Relaxed structures: Pm-3m LaPd3(110) on Ia-3 La2O3(110)

4 cells of LaPd3(110) on 1 of La2O3(110), with [1-1-2] along [1-1-1]; the film is strained by −4.2% and −4.2% in the plane and +5.5% along its normal. The learned potential PET-MAD placed the film on the substrate, for up to three pairs of terminations. DFT then relaxed up to 6 Å on each side of the interface, with the rest of the substrate held and the rest of the film rigid, and the same atoms of each slab alone.

The interface (56 La, 60 O and 48 Pd atoms), relaxed in r2SCAN+rVV10:
164
Lattice="9.8162 0 0 -3.2721 9.2548 0 0 0 44.8" pbc="T T F"
La 1.867 5.608 6.933
O 5.573 0.933 6.984
O 5.866 8.563 7.029
O 4.21 5.542 7.116
La -1.835 7.83 7.14
La 4.71 3.201 7.173
O -0.43 5.976 7.224
La 7.859 1.274 7.335
O 2.182 3.456 7.336
O 6.941 3.511 7.43
O -0.828 9.176 8.649
La 4.751 7.072 8.731
O 2.235 6.875 8.813
O -0.577 2.401 8.958
La -1.573 4.601 8.954
La 1.604 9.248 9.005
O 7.155 6.83 9.054
O 7.274 0.117 9.301
La 1.767 2.192 9.266
O 4.268 2.349 9.286
La -1.453 7.955 10.845
O 7.106 3.474 10.877
O 4.337 5.976 10.866
La 8.341 1.429 11.042
O -0.543 5.659 10.987
La 1.822 6.041 11.043
O 2.224 3.686 11.115
O 0.886 0.883 11.194
O 0.866 8.359 11.179
La 4.739 3.617 11.252
O 4.167 9.246 12.723
La 7.994 4.759 12.795
O -2.488 7.166 12.813
O 4.056 2.019 12.934
La 1.636 2.314 13.024
La 4.908 6.941 13.024
O -0.784 2.609 13.113
O 2.488 6.716 13.234
O 5.649 4.636 13.324
La 1.822 9.123 13.252
La 8.367 1.025 14.799
O 2.377 3.726 14.87
O -0.895 5.52 14.885
O 1.041 0.953 14.96
La 4.722 3.207 15.027
La -1.823 7.834 15.027
O 0.551 8.241 15.095
O 5.993 1.169 15.185
O 5.503 7.937 15.17
La 1.45 5.916 15.256
O 5.76 4.558 16.731
O 8.775 2.271 16.82
La 1.45 2.446 16.803
O 2.721 7.071 16.942
La 4.908 0 17.031
La -1.636 4.627 17.031
O 3.823 2.184 17.121
O -2.231 6.984 17.242
O 0.784 4.697 17.331
La 5.095 6.809 17.26
La 5.095 3.339 18.807
O 1.041 1.318 18.892
O 0.551 8.085 18.878
O 5.993 1.014 18.967
La 8.367 1.421 19.035
La 1.822 6.048 19.035
O 5.503 8.302 19.103
O 7.439 3.735 19.178
O 4.167 5.529 19.192
La -1.823 8.23 19.263
O 0.895 4.634 20.748
La 4.71 0.134 20.815
O 4.047 2.542 20.811
La 1.637 2.32 21.025
O 7.34 6.639 20.955
La 4.913 6.936 21.043
O 2.496 7.248 21.138
O 9.038 2.094 21.228
O 2.369 0.014 21.35
La -1.435 4.495 21.26
La 1.837 5.674 22.848
O 5.582 0.893 22.928
O 5.665 8.304 22.919
La 4.733 3.243 23.017
O 4.302 5.608 22.989
O 7.132 3.616 23.148
La -1.806 7.822 23.071
La 7.966 1.247 23.223
O 2.215 3.313 23.186
O -0.545 5.754 23.236
O -0.856 9.189 24.817
O -0.602 2.288 24.927
O 2.198 6.878 24.903
La 4.765 7.083 24.851
La -1.586 4.598 25.01
La 4.91 0.027 25.095
O 7.161 6.766 25.083
O 7.3 0.053 25.184
La 1.801 2.179 25.197
O 4.288 2.44 25.151
La 8.281 1.207 27.038
La -1.651 8.059 26.956
La 1.775 5.95 27.104
La 4.904 3.406 27.216
Pd 6.415 5.774 27.305
Pd 0.142 3.601 27.403
Pd 3.384 8.132 27.607
Pd 3.333 1.099 27.653
Pd -0.801 5.864 28.623
Pd 0.838 1.154 28.712
Pd 7.426 3.485 28.669
Pd 5.843 1.214 28.807
Pd 2.524 3.521 28.773
Pd 4.113 5.767 28.826
Pd 0.849 8.044 28.762
Pd 5.85 8.152 28.762
Pd 8.264 1.208 30.321
Pd 1.677 5.824 30.341
Pd -1.577 8.098 30.305
La 0.053 3.528 30.377
Pd 4.97 3.47 30.361
La 6.61 5.787 30.361
La 3.308 1.153 30.472
La 3.355 8.132 30.459
Pd 0.854 1.18 31.922
Pd 5.799 1.194 31.936
Pd 2.509 3.512 31.912
Pd 7.421 3.489 31.921
Pd -0.76 5.818 31.924
Pd 4.155 5.79 31.917
Pd 0.872 8.102 31.937
Pd 5.816 8.122 31.92
Pd 3.333 1.179 33.466
La 8.241 1.179 33.516
Pd 0.061 3.493 33.466
La 4.969 3.493 33.516
La 1.697 5.807 33.516
Pd 6.605 5.807 33.466
La -1.575 8.12 33.516
Pd 3.333 8.121 33.466
Pd 0.896 1.206 34.998
Pd 5.773 1.16 34.999
Pd 2.501 3.474 34.999
Pd 7.441 3.519 34.998
Pd -0.771 5.787 34.999
Pd 4.168 5.833 34.998
Pd 0.896 8.147 34.998
Pd 5.773 8.101 34.999
Pd 8.244 1.184 36.504
Pd 4.972 3.498 36.504
Pd 1.7 5.812 36.504
Pd -1.572 8.125 36.504
La 3.335 1.181 36.713
La 0.063 3.495 36.713
La 6.607 5.809 36.713
La 3.335 8.122 36.713
Pd 0.842 1.124 37.917
Pd 5.835 1.247 37.912
Pd 7.386 3.438 37.917
Pd 2.563 3.561 37.912
Pd 4.114 5.751 37.917
Pd -0.709 5.875 37.912
Pd 0.842 8.065 37.917
Pd 5.835 8.188 37.912

The strained slab of Pm-3m LaPd3(110) alone (16 La and 48 Pd atoms), relaxed in r2SCAN+rVV10:
64
Lattice="9.8162 0 0 -3.2721 9.2548 0 0 0 24" pbc="T T F"
La 8.251 1.178 6.684
La 4.979 3.492 6.684
La 1.706 5.806 6.684
La -1.566 8.119 6.684
Pd 3.341 1.175 6.882
Pd 0.069 3.489 6.882
Pd 6.613 5.803 6.882
Pd 3.341 8.117 6.882
Pd 0.874 1.158 8.193
Pd 5.808 1.195 8.189
Pd 2.536 3.509 8.189
Pd 7.418 3.471 8.193
Pd -0.736 5.822 8.189
Pd 4.146 5.785 8.193
Pd 0.874 8.099 8.193
Pd 5.809 8.136 8.189
Pd 8.249 1.176 9.765
Pd 4.977 3.489 9.765
Pd 1.704 5.803 9.765
Pd -1.568 8.117 9.765
La 3.341 1.176 9.86
La 0.069 3.49 9.86
La 6.614 5.803 9.86
La 3.341 8.117 9.86
Pd 0.882 1.169 11.361
Pd 5.799 1.182 11.362
Pd 2.527 3.495 11.362
Pd 7.426 3.482 11.361
Pd -0.745 5.809 11.362
Pd 4.154 5.796 11.361
Pd 0.882 8.11 11.361
Pd 5.799 8.123 11.362
Pd 3.34 1.174 12.901
Pd 0.067 3.488 12.901
Pd 6.612 5.802 12.901
Pd 3.34 8.115 12.901
La 8.248 1.174 12.951
La 4.976 3.488 12.951
La 1.704 5.801 12.951
La -1.568 8.115 12.951
Pd 0.903 1.2 14.434
Pd 5.78 1.154 14.434
Pd 2.508 3.468 14.434
Pd 7.447 3.514 14.434
Pd -0.764 5.782 14.434
Pd 4.175 5.828 14.434
Pd 0.903 8.142 14.434
Pd 5.78 8.095 14.434
Pd 8.251 1.179 15.939
Pd 4.979 3.493 15.939
Pd 1.707 5.806 15.939
Pd -1.565 8.12 15.939
La 3.342 1.176 16.148
La 0.069 3.49 16.148
La 6.614 5.803 16.148
La 3.342 8.117 16.148
Pd 5.842 1.242 17.348
Pd 2.57 3.555 17.348
Pd -0.702 5.869 17.348
Pd 5.842 8.183 17.348
Pd 0.849 1.119 17.352
Pd 7.393 3.432 17.352
Pd 4.121 5.746 17.352
Pd 0.848 8.06 17.352

The interface (56 La, 60 O and 48 Pd atoms), relaxed in r2SCAN+rVV10:
164
Lattice="9.8162 0 0 -3.2721 9.2548 0 0 0 44.8" pbc="T T F"
O 0.89 4.561 6.906
La 4.711 0.272 6.963
O 4.1 2.507 6.974
O 7.115 6.402 7.106
La 1.665 2.4 7.194
La 4.948 6.988 7.167
O 2.652 7.501 7.186
O -0.659 2.122 7.443
La -1.365 4.477 7.353
O 2.568 0.045 7.517
La 1.816 5.771 8.683
O 5.628 8.332 8.849
O 5.627 0.937 8.936
O 4.325 5.663 8.89
La -1.796 7.83 8.973
La 4.753 3.272 9.069
O 2.262 3.368 9.214
O 7.13 3.611 9.165
O -0.551 5.779 9.166
La 8.031 1.32 9.28
O 2.236 6.903 10.829
O -0.788 9.168 10.764
La 4.723 7.082 10.861
O -0.532 2.456 10.987
La 4.898 0.006 11.067
La -1.616 4.638 11.067
O 7.094 6.813 11.117
La 1.826 2.185 11.277
O 4.312 2.358 11.277
O 7.343 0.053 11.36
La -1.45 7.966 12.818
O 7.095 3.458 12.889
O 4.314 5.945 12.904
La 8.367 1.421 13.047
O -0.551 5.642 12.979
La 1.822 6.048 13.047
O 2.231 3.675 13.115
O 0.895 0.901 13.204
O 0.895 8.362 13.189
La 4.722 3.602 13.275
La 7.994 4.759 14.822
O -2.488 7.166 14.84
O 4.167 9.246 14.75
O 4.056 2.019 14.961
La 1.636 2.314 15.05
O -0.784 2.609 15.14
La 4.908 6.941 15.05
O 2.488 6.716 15.261
La 1.822 9.123 15.279
O 5.649 4.636 15.351
La 8.367 1.025 16.826
O 2.377 3.726 16.897
O -0.895 5.52 16.911
O 1.041 0.953 16.986
La 4.722 3.207 17.054
La -1.823 7.834 17.054
O 0.551 8.241 17.122
O 5.993 1.169 17.212
O 5.503 7.937 17.197
La 1.45 5.916 17.283
O 8.775 2.271 18.847
La 1.45 2.446 18.83
O 5.76 4.558 18.758
O 2.721 7.071 18.968
La 4.908 0 19.058
O 3.823 2.184 19.148
La -1.636 4.627 19.058
La 5.095 6.809 19.286
O -2.231 6.984 19.269
O 0.784 4.697 19.358
La 5.098 3.336 20.841
O 1.051 1.308 20.909
O 0.546 8.099 20.919
O 6.001 1.007 21.006
La 8.37 1.419 21.056
La 1.822 6.061 21.068
O 5.503 8.31 21.113
O 7.443 3.74 21.19
O 4.151 5.523 21.206
La -1.829 8.236 21.276
O 0.933 4.643 22.811
La 4.733 0.138 22.871
O 4.111 2.549 22.89
La 1.676 2.341 23.044
O 7.319 6.707 23.002
La 4.876 6.939 23.07
O 2.46 7.236 23.179
O 9.06 2.074 23.285
La -1.439 4.532 23.256
O 2.374 0.019 23.419
La 1.791 5.642 24.878
O 4.279 5.582 24.926
O 5.573 8.283 24.93
O 5.659 0.857 24.979
O 7.161 3.61 25.007
La -1.833 7.914 25.025
O 2.244 3.271 25.141
La 4.783 3.305 25.121
O -0.628 5.856 25.149
La 7.98 1.256 25.217
La 4.87 6.962 26.96
La -1.652 4.68 27.055
La 4.949 0.063 27.162
La 1.641 2.443 27.247
Pd 0.15 6.992 27.346
Pd 0.005 0.129 27.448
Pd 3.229 4.74 27.639
Pd 6.511 2.387 27.672
Pd -2.461 6.99 28.597
Pd 2.489 0.061 28.707
Pd 7.371 0.025 28.761
Pd -0.811 2.436 28.805
Pd 4.045 2.356 28.795
Pd 5.745 4.775 28.764
Pd 2.499 7.077 28.812
Pd 0.76 4.693 28.852
Pd -1.674 4.745 30.346
Pd 4.956 7.023 30.323
La 0.024 0.063 30.404
Pd 4.904 0.092 30.36
Pd 1.645 2.384 30.387
La -0.02 7.039 30.389
La 6.546 2.401 30.497
La 3.282 4.734 30.483
Pd 2.463 0.087 31.946
Pd 7.371 0.062 31.935
Pd -0.799 2.401 31.936
Pd 0.795 4.715 31.937
Pd 2.45 7.051 31.936
Pd 4.079 2.389 31.958
Pd 5.736 4.732 31.974
Pd -2.455 7.022 31.961
Pd 0.001 0.088 33.491
La 4.91 0.088 33.542
La 1.638 2.402 33.542
Pd 6.546 2.402 33.491
La -1.634 4.716 33.542
Pd 3.274 4.716 33.491
Pd 0.001 7.03 33.491
La 4.91 7.029 33.542
Pd 2.442 0.069 35.024
Pd 7.381 0.115 35.024
Pd -0.831 2.382 35.024
Pd 4.109 2.428 35.024
Pd 0.837 4.742 35.024
Pd 5.714 4.696 35.024
Pd 2.442 7.01 35.024
Pd -2.435 7.056 35.024
Pd 4.913 0.093 36.53
Pd 1.641 2.407 36.53
Pd -1.631 4.721 36.53
Pd 4.913 7.034 36.53
La 0.003 0.09 36.739
La 6.548 2.404 36.739
La 3.276 4.717 36.739
La 0.003 7.031 36.739
Pd 7.327 0.033 37.942
Pd 2.504 0.156 37.938
Pd 4.055 2.346 37.942
Pd -0.768 2.47 37.938
Pd 0.782 4.66 37.942
Pd 5.776 4.783 37.938
Pd 7.327 6.974 37.942
Pd 2.504 7.097 37.938

The interface (56 La, 60 O and 48 Pd atoms), relaxed in r2SCAN+rVV10:
164
Lattice="9.8162 0 0 -3.2721 9.2548 0 0 0 44.8" pbc="T T F"
O 5.573 0.933 7.016
La 1.867 5.608 6.965
O 4.21 5.542 7.148
O 5.866 8.563 7.061
La 4.71 3.201 7.205
La -1.835 7.83 7.172
O -0.43 5.976 7.256
La 7.859 1.274 7.367
O 2.182 3.456 7.368
O 6.941 3.511 7.463
O -0.828 9.176 8.681
O 2.235 6.875 8.845
La 4.751 7.072 8.763
O -0.577 2.401 8.99
La -1.573 4.601 8.986
La 1.604 9.248 9.037
O 7.155 6.83 9.086
O 7.274 0.117 9.333
La 1.767 2.192 9.298
O 4.268 2.349 9.318
O 7.106 3.474 10.909
O 4.337 5.976 10.898
La -1.453 7.955 10.877
O -0.543 5.659 11.019
La 8.341 1.429 11.074
O 2.224 3.686 11.147
La 1.822 6.041 11.075
O 0.886 0.883 11.226
O 0.866 8.359 11.211
La 4.739 3.617 11.284
La 7.994 4.759 12.827
O -2.488 7.166 12.845
O 4.167 9.246 12.755
O 4.056 2.019 12.966
La 1.636 2.314 13.056
O -0.784 2.609 13.145
La 4.908 6.941 13.056
O 2.488 6.716 13.266
La 1.822 9.123 13.284
O 5.649 4.636 13.356
La 8.367 1.025 14.831
O 2.377 3.726 14.902
O -0.895 5.52 14.917
O 1.041 0.953 14.992
La 4.722 3.207 15.059
La -1.823 7.834 15.059
O 0.551 8.241 15.127
O 5.993 1.169 15.217
O 5.503 7.937 15.202
La 1.45 5.916 15.288
La 1.45 2.446 16.835
O 5.76 4.558 16.763
O 8.775 2.271 16.852
O 2.721 7.071 16.974
La 4.908 0 17.063
La -1.636 4.627 17.063
O 3.823 2.184 17.153
La 5.095 6.809 17.292
O -2.231 6.984 17.274
O 0.784 4.697 17.363
La 5.095 3.339 18.839
O 1.041 1.318 18.924
O 0.551 8.085 18.91
O 5.993 1.014 18.999
La 8.367 1.421 19.067
La 1.822 6.048 19.067
O 5.503 8.302 19.135
O 7.439 3.735 19.21
O 4.167 5.529 19.224
La -1.823 8.23 19.295
La 4.709 0.136 20.838
O 4.058 2.547 20.847
O 0.886 4.633 20.77
La 1.639 2.318 21.048
O 7.337 6.651 20.995
La 4.91 6.946 21.068
O 2.484 7.247 21.163
O 9.037 2.085 21.269
La -1.439 4.501 21.282
O 2.366 0.013 21.389
O 5.614 0.896 22.927
La 1.826 5.678 22.878
O 4.293 5.598 22.985
O 5.64 8.304 22.956
La 4.75 3.25 23.063
La -1.827 7.841 23.145
O 2.241 3.325 23.176
O 7.141 3.625 23.172
La 7.994 1.26 23.312
O -0.556 5.771 23.26
O 2.423 0.057 24.785
O 2.245 6.96 24.817
La 4.721 7.049 24.839
O -0.51 2.442 24.86
La 4.89 0.014 25.011
La -1.587 4.611 24.997
O 7.035 6.625 24.988
O 4.268 2.365 25.132
O 7.274 0.022 25.188
La 1.822 2.267 25.174
Pd 2.366 6.836 27.012
Pd -0.776 2.298 27.08
Pd 5.685 4.573 27.141
Pd 7.211 6.771 27.129
Pd -0.81 9.196 27.074
Pd 4.092 2.211 27.232
Pd 0.773 4.497 27.158
Pd 3.965 9.079 27.26
La -0.068 6.862 28.439
La 6.51 9.166 28.391
La 6.551 2.23 28.488
La 3.236 4.56 28.531
Pd 1.624 2.219 28.59
Pd 8.146 4.536 28.571
Pd 4.83 6.84 28.593
Pd 1.57 9.154 28.61
Pd 8.977 2.213 30.041
Pd 2.388 6.852 30.041
Pd 7.324 6.869 30.033
Pd -0.877 9.162 30.038
Pd 4.074 2.245 30.087
Pd 5.695 4.533 30.118
Pd 0.778 4.559 30.113
Pd 4.075 9.182 30.081
La 1.596 2.218 31.617
Pd 6.52 2.218 31.632
Pd 3.23 4.548 31.637
La 8.145 4.543 31.616
Pd -0.054 6.867 31.614
La 4.872 6.865 31.611
La 1.59 9.164 31.613
Pd 6.514 9.165 31.609
Pd 4.048 2.223 33.18
Pd 8.963 2.233 33.18
Pd 0.776 4.537 33.18
Pd 5.691 4.546 33.18
Pd 2.418 6.86 33.18
Pd 7.321 6.851 33.18
Pd -0.854 9.174 33.18
Pd 4.049 9.165 33.18
La 6.506 2.229 34.698
La 3.234 4.542 34.698
La -0.038 6.856 34.698
La 6.506 9.17 34.698
Pd 1.598 2.227 34.802
Pd 8.142 4.541 34.802
Pd 4.87 6.854 34.802
Pd 1.598 9.168 34.802
Pd 4.033 2.199 36.347
Pd 0.761 4.513 36.347
Pd 7.305 6.827 36.347
Pd 4.033 9.14 36.347
Pd 8.984 2.26 36.354
Pd 5.712 4.574 36.354
Pd 2.44 6.887 36.354
Pd -0.832 9.201 36.354
Pd 6.506 2.229 37.651
Pd 3.234 4.543 37.651
Pd -0.038 6.857 37.651
Pd 6.506 9.17 37.651
La 1.603 2.233 37.908
La 8.147 4.547 37.908
La 4.875 6.861 37.908
La 1.603 9.174 37.908

The strained slab of Pm-3m LaPd3(110) alone (16 La and 48 Pd atoms), relaxed in r2SCAN+rVV10:
64
Lattice="9.8162 0 0 -3.2721 9.2548 0 0 0 24" pbc="T T F"
Pd 4.012 2.169 6.638
Pd 9.002 2.285 6.638
Pd 0.74 4.483 6.638
Pd 5.73 4.599 6.638
Pd 7.284 6.796 6.638
Pd 2.458 6.912 6.638
Pd 4.012 9.11 6.638
Pd -0.815 9.226 6.638
La 6.507 2.227 7.863
La 3.235 4.541 7.863
La -0.038 6.854 7.863
La 6.507 9.168 7.863
Pd 1.599 2.227 8.043
Pd 8.143 4.54 8.043
Pd 4.871 6.854 8.043
Pd 1.599 9.168 8.043
Pd 4.059 2.236 9.553
Pd 8.953 2.217 9.553
Pd 0.787 4.55 9.553
Pd 5.681 4.53 9.553
Pd 2.409 6.844 9.553
Pd 7.331 6.864 9.553
Pd -0.863 9.158 9.553
Pd 4.059 9.177 9.553
La 1.598 2.226 11.063
Pd 6.506 2.226 11.079
Pd 3.234 4.54 11.079
La 8.142 4.54 11.063
Pd -0.038 6.854 11.079
La 4.87 6.853 11.063
La 1.598 9.167 11.063
Pd 6.506 9.167 11.079
Pd 4.048 2.22 12.626
Pd 8.962 2.229 12.626
Pd 0.776 4.534 12.626
Pd 5.69 4.543 12.626
Pd 7.32 6.848 12.626
Pd 2.418 6.857 12.626
Pd -0.854 9.171 12.626
Pd 4.048 9.161 12.626
La 6.506 2.225 14.144
La 3.234 4.539 14.144
La -0.038 6.853 14.144
La 6.506 9.167 14.144
Pd 1.597 2.224 14.248
Pd 8.142 4.538 14.248
Pd 4.869 6.851 14.248
Pd 1.597 9.165 14.248
Pd 4.032 2.196 15.793
Pd 8.984 2.257 15.8
Pd 0.76 4.51 15.793
Pd 5.712 4.57 15.8
Pd 7.305 6.823 15.793
Pd 2.44 6.884 15.8
Pd 4.032 9.137 15.793
Pd -0.833 9.198 15.8
Pd 6.506 2.226 17.097
Pd 3.234 4.54 17.097
Pd -0.038 6.854 17.097
Pd 6.506 9.167 17.097
La 1.602 2.23 17.355
La 8.146 4.544 17.355
La 4.874 6.857 17.355
La 1.602 9.171 17.355
